Relaxed structures from a DFT study of the reaction B-O + HF → B-F + H-O of one molecule with one B-O bond in borophosphosilicate glass with three B and two P to 14 Si (modelled as Si28B6P4O75)

They can include metastable forms, forms that only their symmetry keeps from distorting, and reference structures, such as a clean host or a free molecule. Many lattices were held, and may come from another functional. Learned potentials proposed many of the starting structures, and made any amorphous part.

A cell of the film with the gas or its products, at a minimum along the reaction's path (6 B, 1 F, 1 H, 75 O, 4 P and 28 Si atoms), relaxed in r2SCAN+rVV10:
115
Lattice="11.586 -0.1033 0.2494 -0.1051 11.793 0.2544 0.2481 0.2535 11.7058" pbc="T T T"
Si 7.292 2.394 0.43
O -0.022 9.674 0.43
O 8.394 1.189 0.45
Si 1.853 7.009 0.742
F 5.216 4.73 0.795
O 2.156 8.633 0.797
O 0.273 6.756 0.906
O 1.878 11.109 0.86
O 5.911 1.761 1.02
O 9.559 8.001 1.051
Si 5.421 10.349 1.213
O 7.793 3.618 1.34
B 5.901 7.689 1.335
O 7.014 10.67 1.274
H 5.681 5.246 1.438
O 0.069 0.921 1.673
O 5.19 8.811 1.653
O 9.579 5.455 1.81
Si 10.39 6.821 1.795
Si 1.443 0.117 1.928
O 2.706 6.315 1.929
O 2.57 1.194 2.271
O 4.751 11.358 2.29
Si 5.52 1.017 2.398
O 10.048 2.872 2.396
Si 8.966 4.069 2.352
O 6.071 6.765 2.351
O 9.334 0.289 2.946
Si 10.513 1.415 2.895
O 6.814 0.873 3.326
B 3.171 1.787 3.33
O 4.525 1.91 3.308
O 10.642 7.354 3.34
O 1.104 10.839 3.362
Si 2.707 6.293 3.549
O 8.288 4.314 3.794
Si 5.68 7.074 3.933
Si 8.109 0.241 4.004
O 1.385 7.182 3.974
O 4.071 6.953 4.103
O 2.546 4.846 4.199
O 2.479 2.279 4.39
P 11.465 6.607 4.446
O 6.11 8.546 4.386
O 10.993 1.582 4.457
O 11.267 5.165 4.465
B 1.486 10.566 4.639
O 6.511 6.02 4.803
O 7.732 10.53 4.765
Si 7.551 4.827 5.123
O 2.729 10.927 5.072
Si 2.81 3.631 5.22
O 8.521 1.183 5.259
Si 6.518 9.7 5.428
O 0.572 9.941 5.436
Si 9.994 1.641 5.735
O 4.349 3.759 5.695
O 11.079 7.382 5.73
O 5.274 10.714 5.659
O 6.719 3.61 5.767
B 5.497 3.173 6.166
O 8.664 5.311 6.216
Si 0.292 8.633 6.321
Si 3.788 10.767 6.295
O 9.971 3.06 6.463
O 1.817 3.608 6.501
O 10.492 0.536 6.835
O 1.673 8.009 6.84
O 6.986 9.033 6.826
O 3.723 0.22 7.036
O 5.47 2.139 7.047
O 3.578 9.401 7.114
Si 9.428 4.338 7.277
B 2.756 8.431 7.569
O 0.888 1.402 7.776
O 10.876 8.864 7.756
Si 1.714 2.809 7.903
Si 4.365 1.389 7.953
O 10.752 5.028 7.97
P 11.011 0.802 8.294
O 3.173 2.381 8.419
O 8.362 3.96 8.414
Si 7.263 9.375 8.38
O 8.706 10.099 8.542
O 3.057 7.808 8.727
O 0.881 3.723 8.947
O 5.802 4.454 8.947
O 1.026 6.152 8.935
Si 10.237 9.757 8.906
O 6.067 10.331 8.9
O 3.542 5.247 9.037
O 10.197 1.667 9.134
O 11.093 11.139 9.077
O 5.097 0.831 9.268
P 11.553 4.894 9.323
B 4.88 5.39 9.316
O 7.322 8.044 9.278
Si 2.542 6.471 9.455
Si 7.32 4.294 9.579
O 5.252 6.552 9.951
Si 5.875 11.414 10.088
O 7.682 5.695 10.328
O 10.384 8.933 10.287
O 2.014 10.166 10.318
Si 6.752 7.012 10.371
O 10.75 4.926 10.532
O 7.369 11.845 10.546
O 7.265 3.095 10.629
O 2.558 6.656 11.047
O 5.136 10.803 11.403
P 1.73 10.098 11.741
O 6.685 7.733 11.814
Si 10.339 9.455 11.81
O 9.529 10.833 11.822
Si 8.211 11.734 11.928

A cell of the film after the reaction (6 B, 1 F, 1 H, 75 O, 4 P and 28 Si atoms), relaxed in r2SCAN+rVV10:
115
Lattice="11.586 -0.1033 0.2494 -0.1051 11.793 0.2544 0.2481 0.2535 11.7058" pbc="T T T"
O 8.367 1.21 0.429
Si 7.258 2.397 0.415
O -0.064 9.606 0.513
O 0.116 6.662 0.728
Si 1.728 6.835 0.706
F 4.577 6.681 0.814
O 2.062 8.447 0.879
O 5.872 1.789 1.019
B 5.584 7.595 1.014
O 1.882 10.94 1.01
O 9.471 8.018 1.102
Si 5.441 10.312 1.247
O 7.759 3.631 1.322
O 7.03 10.681 1.296
O 0.07 0.895 1.645
O 5.147 8.788 1.625
Si 10.341 6.827 1.783
O 9.403 5.533 1.919
O 2.363 5.999 1.929
Si 1.4 0.045 1.992
H 7.277 6.531 2.146
O 2.55 1.097 2.332
O 10.067 2.889 2.303
Si 8.937 4.039 2.349
O 6.394 6.897 2.32
O 4.796 11.344 2.331
Si 5.513 1.028 2.404
Si 10.506 1.425 2.837
O 9.311 0.317 2.891
O 6.825 0.979 3.325
O 4.496 1.91 3.303
O 10.773 7.389 3.277
B 3.148 1.739 3.361
Si 2.692 6.176 3.493
O 0.955 10.85 3.474
O 8.288 4.165 3.82
O 4.162 6.789 3.756
Si 5.746 7.042 3.868
Si 8.09 0.234 3.951
O 1.48 7.178 4.023
O 2.564 4.823 4.317
O 10.964 1.611 4.4
O 2.462 2.239 4.421
O 11.313 5.181 4.382
P 11.544 6.62 4.409
O 5.975 8.501 4.456
O 7.627 10.504 4.587
O 6.578 5.982 4.731
B 1.391 10.571 4.73
Si 7.567 4.762 5.127
O 2.658 10.91 5.11
O 8.547 1.044 5.281
Si 2.811 3.569 5.281
Si 6.458 9.724 5.379
O 0.502 9.96 5.567
O 5.222 10.739 5.636
Si 10.008 1.582 5.712
O 11.105 7.368 5.692
O 6.714 3.588 5.805
O 4.347 3.676 5.758
B 5.51 3.124 6.222
O 8.681 5.265 6.204
Si 3.749 10.775 6.306
Si 0.274 8.587 6.365
O 9.924 2.991 6.452
O 1.812 3.539 6.553
O 10.623 0.503 6.774
O 1.69 8.004 6.832
O 7.023 9.133 6.766
O 3.7 0.242 7.033
O 5.515 2.099 7.111
O 3.573 9.419 7.153
Si 9.43 4.283 7.269
B 2.743 8.445 7.594
O 10.85 8.701 7.826
O 0.944 1.339 7.855
O 10.779 4.945 7.931
Si 4.377 1.361 7.987
Si 1.736 2.762 7.968
P 11.063 0.716 8.268
Si 7.308 9.378 8.331
O 8.381 3.943 8.432
O 3.207 2.37 8.478
O 8.742 10.114 8.524
O 3.006 7.836 8.768
O 5.819 4.48 8.877
O 3.565 5.279 8.944
O 1.024 6.109 8.867
Si 10.245 9.692 8.923
O 6.096 10.254 8.943
O 0.883 3.68 8.995
O 11.163 11.041 9.009
O 10.19 1.541 9.091
O 7.424 7.969 9.095
B 4.905 5.441 9.21
O 5.096 0.757 9.281
P 11.554 4.859 9.301
Si 2.526 6.448 9.419
Si 7.311 4.307 9.561
O 5.289 6.611 9.813
Si 5.891 11.359 10.112
O 7.656 5.696 10.337
Si 6.79 7.064 10.269
O 10.342 8.925 10.338
O 2.005 10.061 10.434
O 10.729 4.928 10.493
O 7.384 11.82 10.545
O 7.198 3.119 10.625
O 2.497 6.527 11.016
O 5.152 10.803 11.439
O 6.757 7.902 11.65
Si 10.295 9.455 11.858
P 1.701 9.963 11.851
O 9.554 10.87 11.852
Si 8.21 11.735 11.936

A cell of the film with the gas or its products, at a minimum along the reaction's path (6 B, 1 F, 1 H, 75 O, 4 P and 28 Si atoms), relaxed in r2SCAN+rVV10:
115
Lattice="11.586 -0.1033 0.2494 -0.1051 11.793 0.2544 0.2481 0.2535 11.7058" pbc="T T T"
O 8.602 1.205 0.315
Si 7.478 2.375 0.386
O 0.068 9.609 0.491
O 2.263 8.559 0.841
Si 1.955 6.939 0.883
O 6.133 1.731 1.007
O 0.365 6.746 1.041
O 1.91 11.013 1.125
O 9.651 8.019 1.184
Si 5.515 10.473 1.244
O 7.965 3.603 1.292
B 6.074 7.809 1.272
O 7.109 10.796 1.281
F 2.314 2.769 1.412
O 5.342 8.912 1.637
O 9.65 5.49 1.891
Si 10.483 6.836 1.916
O 11.488 0.546 2.078
O 2.812 6.287 2.107
O 6.316 6.883 2.249
Si 9.091 4.057 2.345
O 4.809 11.473 2.306
Si 5.396 1.222 2.353
O 10.253 2.927 2.387
Si 1.197 11.692 2.449
B 2.832 2.175 2.545
O 4.226 2.25 2.701
O 2.321 0.908 2.856
Si 10.423 1.411 2.927
O 8.985 0.647 2.964
H 1.389 3.643 3.478
O 10.758 7.295 3.491
O 0.882 10.512 3.508
O 6.45 1.225 3.597
O 2.208 3.154 3.731
Si 2.963 6.57 3.701
O 8.388 4.208 3.797
Si 5.956 7.203 3.812
O 0.266 5.209 3.91
O 4.339 7.338 4.002
O 1.568 7.414 4.032
Si 7.839 0.594 4.109
P 0.173 6.651 4.179
O 6.589 8.591 4.286
O 10.904 1.529 4.498
O 6.623 6.029 4.683
O 2.96 5.361 4.763
B 1.245 10.252 4.792
O 7.553 10.879 4.87
Si 2.881 3.796 5.112
Si 7.598 4.804 5.067
O 2.47 10.586 5.28
O 8.406 1.46 5.363
O 4.345 3.238 5.367
Si 6.544 9.751 5.394
O 5.065 10.374 5.537
O 0.296 9.639 5.572
O 6.665 3.675 5.718
Si 9.944 1.661 5.799
O 11.306 6.939 5.85
B 5.53 3.018 6.036
O 8.732 5.252 6.165
O 1.876 3.444 6.327
Si 3.683 10.573 6.341
Si 0.234 8.326 6.489
O 10.14 3.057 6.561
O 10.342 0.463 6.836
O 7.056 9.14 6.798
O 3.814 0.165 6.903
O 5.567 2.11 7.042
O 1.677 7.958 7.067
Si 9.494 4.349 7.283
O 3.558 9.37 7.41
O 0.894 1.243 7.57
Si 1.723 2.65 7.737
B 2.735 8.388 7.829
Si 4.42 1.313 7.864
O 10.702 8.4 7.862
O 10.78 5.072 8.016
P 11.074 0.549 8.223
O 3.182 2.275 8.286
O 8.415 3.954 8.396
Si 7.275 9.328 8.378
O 8.743 9.961 8.668
O 0.88 3.579 8.754
O 11.251 10.826 8.767
O 5.877 4.474 8.949
Si 10.265 9.519 8.926
O 3.012 7.744 8.986
O 6.11 10.274 8.962
O 3.597 5.178 9.13
O 1.061 5.987 9.117
O 7.219 7.894 9.105
O 5.135 0.785 9.198
O 10.373 1.264 9.277
P 11.584 4.731 9.336
B 4.93 5.338 9.415
Si 7.395 4.309 9.575
Si 2.568 6.343 9.635
Si 5.932 11.418 10.093
O 5.279 6.432 10.177
O 7.761 5.702 10.344
Si 6.795 7.001 10.373
O 10.49 8.84 10.374
O 10.773 4.6 10.532
O 2.159 10.274 10.473
O 7.44 11.853 10.511
O 7.342 3.109 10.617
O 2.62 6.462 11.233
O 5.196 10.911 11.444
O 6.812 7.899 11.711
O 9.6 10.784 11.805
Si 10.426 9.423 11.875
P 1.832 10.079 11.874
Si 8.32 11.749 11.873

A cell of the film after the reaction (6 B, 1 F, 1 H, 75 O, 4 P and 28 Si atoms), relaxed in r2SCAN+rVV10:
115
Lattice="11.586 -0.1033 0.2494 -0.1051 11.793 0.2544 0.2481 0.2535 11.7058" pbc="T T T"
O -0.013 9.608 0.385
O 8.436 1.095 0.461
Si 7.321 2.29 0.456
Si 1.899 6.965 0.769
O 2.169 8.597 0.792
O 1.87 11.075 0.764
O 0.325 6.679 0.938
O 9.601 7.9 1.003
O 5.955 1.642 1.055
Si 5.422 10.273 1.265
O 7.02 10.597 1.314
O 7.795 3.532 1.359
B 5.989 7.627 1.385
O 0.032 0.838 1.651
O 5.205 8.723 1.657
Si 1.497 0.153 1.812
O 9.607 5.388 1.809
Si 10.428 6.748 1.792
O 2.527 1.341 1.942
O 2.771 6.312 1.968
F 3.191 3.543 2.2
O 4.754 11.272 2.349
O 10.044 2.831 2.435
Si 8.956 4.028 2.364
O 6.228 6.77 2.419
Si 5.487 0.952 2.456
B 3.195 2.272 2.728
Si 10.512 1.361 2.879
O 9.315 0.27 2.998
O 4.441 1.866 3.238
O 10.662 7.312 3.333
O 1.273 10.927 3.306
O 6.762 0.828 3.433
Si 2.786 6.371 3.587
O 8.293 4.314 3.805
O 1.433 7.255 3.946
Si 5.771 7.098 3.956
Si 8.103 0.256 4.075
O 4.151 7.061 4.09
H 1.348 2.272 4.151
O 2.318 2.448 4.171
O 11.092 1.568 4.439
O 2.627 5.032 4.448
P 11.536 6.613 4.432
O 6.236 8.565 4.407
O 11.397 5.161 4.452
B 1.557 10.565 4.581
O 6.515 6.015 4.882
O 7.795 10.57 4.927
Si 7.552 4.807 5.142
O 2.766 10.872 5.116
Si 2.811 3.658 5.226
O 8.589 1.261 5.258
O 0.576 9.916 5.283
Si 6.569 9.69 5.499
O 4.341 3.491 5.628
Si 10.074 1.653 5.735
O 11.138 7.361 5.729
O 5.311 10.684 5.718
O 6.714 3.575 5.751
B 5.533 3.065 6.166
O 8.678 5.257 6.239
Si 0.291 8.687 6.278
Si 3.819 10.757 6.332
O 10.087 3.07 6.465
O 1.818 3.482 6.488
O 10.567 0.534 6.823
O 1.638 8.13 6.938
O 6.986 8.976 6.887
O 3.748 0.255 7.018
O 5.559 2.12 7.141
O 3.609 9.431 7.212
Si 9.468 4.309 7.298
B 2.766 8.466 7.638
O 10.802 8.975 7.631
O 0.934 1.339 7.853
Si 1.748 2.753 7.937
Si 4.405 1.367 7.988
O 10.772 5.028 8.002
P 11.03 0.788 8.31
O 3.219 2.375 8.446
O 8.407 3.892 8.429
Si 7.241 9.305 8.444
O 8.66 10.071 8.62
O 3.116 7.749 8.729
O 0.91 3.698 8.941
O 1.076 6.12 8.945
Si 10.211 9.745 8.89
O 5.851 4.403 8.972
O 6.033 10.235 8.978
O 10.209 1.69 9.102
O 3.591 5.204 9.061
O 11.049 11.133 9.115
O 5.083 0.76 9.306
P 11.592 4.875 9.34
O 7.325 7.947 9.299
B 4.924 5.322 9.374
Si 2.591 6.431 9.477
Si 7.368 4.218 9.603
O 5.291 6.436 10.096
Si 5.851 11.343 10.144
O 10.423 8.864 10.229
O 2.022 10.053 10.27
O 7.734 5.611 10.367
Si 6.807 6.932 10.435
O 10.806 4.898 10.56
O 7.348 11.784 10.585
O 7.285 3.021 10.659
O 2.601 6.609 11.07
O 5.116 10.758 11.465
P 1.739 10.032 11.696
Si 10.357 9.362 11.764
O 9.508 10.717 11.796
O 6.777 7.68 11.856
Si 8.21 11.641 11.951
